Relaxed structures: Pm-3m CsAu(100) on F-43m InP(100)

2 cells of CsAu(100) on 2 of InP(100), with [01-1] along [001]; the film is strained by −1.1% and −1.1% in the plane and +1.2% along its normal. The learned potential PET-MAD placed the film on the substrate, for up to three pairs of terminations. DFT then relaxed up to 6 Å on each side of the interface, with the rest of the substrate held and the rest of the film rigid, and the same atoms of each slab alone.

The interface (12 Au, 12 Cs, 16 In and 16 P atoms), relaxed in r2SCAN+rVV10:
56
Lattice="4.162 4.162 0 -4.162 4.162 0 0 0 64" pbc="T T F"
P 0.004 6.188 7.465
In -1.606 6.25 9.287
In 1.603 6.253 9.298
P -2.086 4.17 10.699
P 2.081 4.167 10.695
In -0.003 0.025 12.194
In -0.002 4.137 12.19
P 0 2.081 13.658
P 0 6.243 13.658
In -2.081 2.081 15.13
In 2.081 2.081 15.13
P -2.081 4.162 16.601
P 2.081 4.162 16.601
In 0 0 18.073
In 0 4.162 18.073
P 0 2.081 19.544
P 0 6.243 19.544
In -2.081 2.081 21.016
In 2.081 2.081 21.016
P -2.081 4.162 22.487
P 2.081 4.162 22.487
In 0 0 23.959
In 0 4.162 23.959
P 0 2.081 25.43
P 0 6.243 25.43
In -2.074 2.083 26.877
In 2.076 2.084 26.928
P -2.073 4.129 28.37
P 2.091 4.201 28.372
In -4.132 4.173 29.879
In 0.027 4.156 29.874
Au -1.438 6.248 30.892
P 0.31 2.086 31.431
Cs -2.038 4.05 33.577
Cs 2.1 4.322 33.558
Au -0.068 6.28 35.648
Au 0.115 2.099 35.714
Cs -2.05 4.19 37.801
Cs 2.111 4.19 37.801
Au 0.03 2.109 39.931
Au 0.03 6.271 39.931
Cs -2.05 4.19 42.062
Cs 2.111 4.19 42.062
Au 0.03 2.109 44.192
Au 0.03 6.271 44.192
Cs -2.05 4.19 46.322
Cs 2.111 4.19 46.322
Au 0.03 2.109 48.452
Au 0.03 6.271 48.452
Cs -2.05 4.19 50.582
Cs 2.111 4.19 50.582
Au 0.027 2.11 52.631
Au 0.022 6.271 52.726
Cs -2.052 4.185 54.819
Cs 2.119 4.197 54.827
Au 0.031 2.118 56.571

The strained slab of Pm-3m CsAu(100) alone (12 Au and 12 Cs atoms), relaxed in r2SCAN+rVV10:
24
Lattice="4.162 4.162 0 -4.162 4.162 0 0 0 38.4" pbc="T T F"
Au 0.03 6.288 6.824
Cs -2.042 4.198 8.566
Cs 2.11 4.202 8.565
Au 0.035 2.114 10.648
Au 0.031 6.281 10.73
Cs -2.049 4.196 12.803
Cs 2.113 4.196 12.803
Au 0.032 2.115 14.933
Au 0.032 6.277 14.933
Cs -2.049 4.196 17.063
Cs 2.113 4.196 17.063
Au 0.032 2.115 19.193
Au 0.032 6.277 19.193
Cs -2.049 4.196 21.323
Cs 2.113 4.196 21.323
Au 0.032 2.115 23.453
Au 0.032 6.277 23.453
Cs -2.049 4.196 25.583
Cs 2.113 4.196 25.583
Au 0.029 2.116 27.632
Au 0.024 6.277 27.728
Cs -2.05 4.191 29.82
Cs 2.121 4.203 29.828
Au 0.033 2.124 31.572

The interface (12 Au, 12 Cs, 16 In and 16 P atoms), relaxed in r2SCAN+rVV10:
56
Lattice="4.162 4.162 0 -4.162 4.162 0 0 0 61.44" pbc="T T F"
In -0.001 0.005 6.962
P 0.001 2.387 7.169
P 0.001 5.946 7.167
In -2.08 6.242 8.722
In 2.078 6.242 8.723
P -2.088 4.161 10.21
P 2.088 4.16 10.211
In 0 0 11.674
In 0 4.162 11.674
P 0 2.081 13.145
P 0 6.243 13.145
In -2.081 2.081 14.617
In 2.081 2.081 14.617
P -2.081 4.162 16.088
P 2.081 4.162 16.088
In 0 0 17.56
In 0 4.162 17.56
P 0 2.081 19.031
P 0 6.243 19.031
In -2.081 2.081 20.503
In 2.081 2.081 20.503
P -2.081 4.162 21.974
P 2.081 4.162 21.974
In 0 0 23.446
In 0 4.162 23.446
P -0.001 2.069 24.893
P -0.001 6.251 24.938
In -2.124 6.197 26.393
In 2.121 6.198 26.394
P -1.9 4.122 27.929
P 1.899 4.122 27.929
Au -0.001 8.257 28.463
In -0.001 5.327 29.249
Cs -1.989 3.073 31.495
Cs 2.013 3.091 31.502
Au 0.019 0.93 33.586
Au 0.005 5.207 33.592
Cs -2.068 3.068 35.707
Cs 2.094 3.068 35.707
Au 0.013 0.987 37.837
Au 0.013 5.149 37.837
Cs -2.068 3.068 39.967
Cs 2.094 3.068 39.967
Au 0.013 0.987 42.097
Au 0.013 5.149 42.097
Cs -2.068 3.068 44.227
Cs 2.094 3.068 44.227
Au 0.013 0.987 46.357
Au 0.013 5.149 46.357
Cs -2.068 3.068 48.488
Cs 2.094 3.068 48.488
Au 0.009 5.15 50.536
Au 0.004 0.987 50.632
Cs -2.061 3.075 52.732
Cs 2.092 3.063 52.724
Au 0.013 5.158 54.476

The interface (12 Au, 12 Cs, 16 In and 16 P atoms), relaxed in r2SCAN+rVV10:
56
Lattice="4.162 4.162 0 -4.162 4.162 0 0 0 64" pbc="T T F"
In -0.001 0.005 7.545
P 0.001 2.387 7.752
P 0.001 5.946 7.75
In -2.08 6.242 9.305
In 2.078 6.242 9.306
P -2.088 4.161 10.793
P 2.088 4.16 10.794
In 0 0 12.257
In 0 4.162 12.257
P 0 2.081 13.728
P 0 6.243 13.728
In -2.081 2.081 15.2
In 2.081 2.081 15.2
P -2.081 4.162 16.671
P 2.081 4.162 16.671
In 0 0 18.143
In 0 4.162 18.143
P 0 2.081 19.614
P 0 6.243 19.614
In -2.081 2.081 21.086
In 2.081 2.081 21.086
P -2.081 4.162 22.557
P 2.081 4.162 22.557
In 0 0 24.029
In 0 4.162 24.029
P 0.021 2.084 25.494
P 0.023 6.241 25.502
In -2.051 2.108 26.98
In -2.065 6.216 26.976
P 2.38 4.155 28.439
P -2.264 4.164 28.555
In 0.086 4.246 29.269
Cs -0.176 0.44 31.369
Au -0.04 4.179 31.953
Au -1.968 3.07 33.572
Cs 0.138 1.115 35.478
Cs 0.066 5.24 35.451
Au -1.982 3.185 37.553
Au 2.18 3.185 37.553
Cs 0.099 1.104 39.683
Cs 0.099 5.266 39.683
Au -1.982 3.185 41.813
Au 2.18 3.185 41.813
Cs 0.099 1.104 43.943
Cs 0.099 5.266 43.943
Au -1.982 3.185 46.074
Au 2.18 3.185 46.074
Cs 0.099 1.104 48.204
Cs 0.099 5.266 48.204
Au -1.982 3.185 50.334
Au 2.18 3.185 50.334
Cs 0.107 5.264 52.339
Cs 0.099 1.103 52.508
Au -1.986 3.2 54.478
Au 2.191 3.172 54.478
Cs 0.123 5.25 56.369

The strained slab of Pm-3m CsAu(100) alone (12 Au and 12 Cs atoms), relaxed in r2SCAN+rVV10:
24
Lattice="4.162 4.162 0 -4.162 4.162 0 0 0 38.4" pbc="T T F"
Cs -0.073 1.152 6.824
Au -2.155 3.236 8.617
Au 1.99 3.252 8.617
Cs -0.086 5.328 10.612
Cs -0.083 1.163 10.805
Au -2.167 3.246 12.809
Au 1.995 3.245 12.809
Cs -0.086 1.165 14.939
Cs -0.086 5.327 14.939
Au -2.167 3.246 17.069
Au 1.995 3.245 17.069
Cs -0.086 1.165 19.2
Cs -0.086 5.327 19.2
Au -2.167 3.246 21.33
Au 1.995 3.245 21.33
Cs -0.086 1.165 23.46
Cs -0.086 5.327 23.46
Au -2.167 3.246 25.59
Au 1.995 3.245 25.59
Cs -0.078 5.324 27.595
Cs -0.086 1.164 27.764
Au 2.006 3.233 29.734
Au -2.171 3.261 29.734
Cs -0.062 5.311 31.625
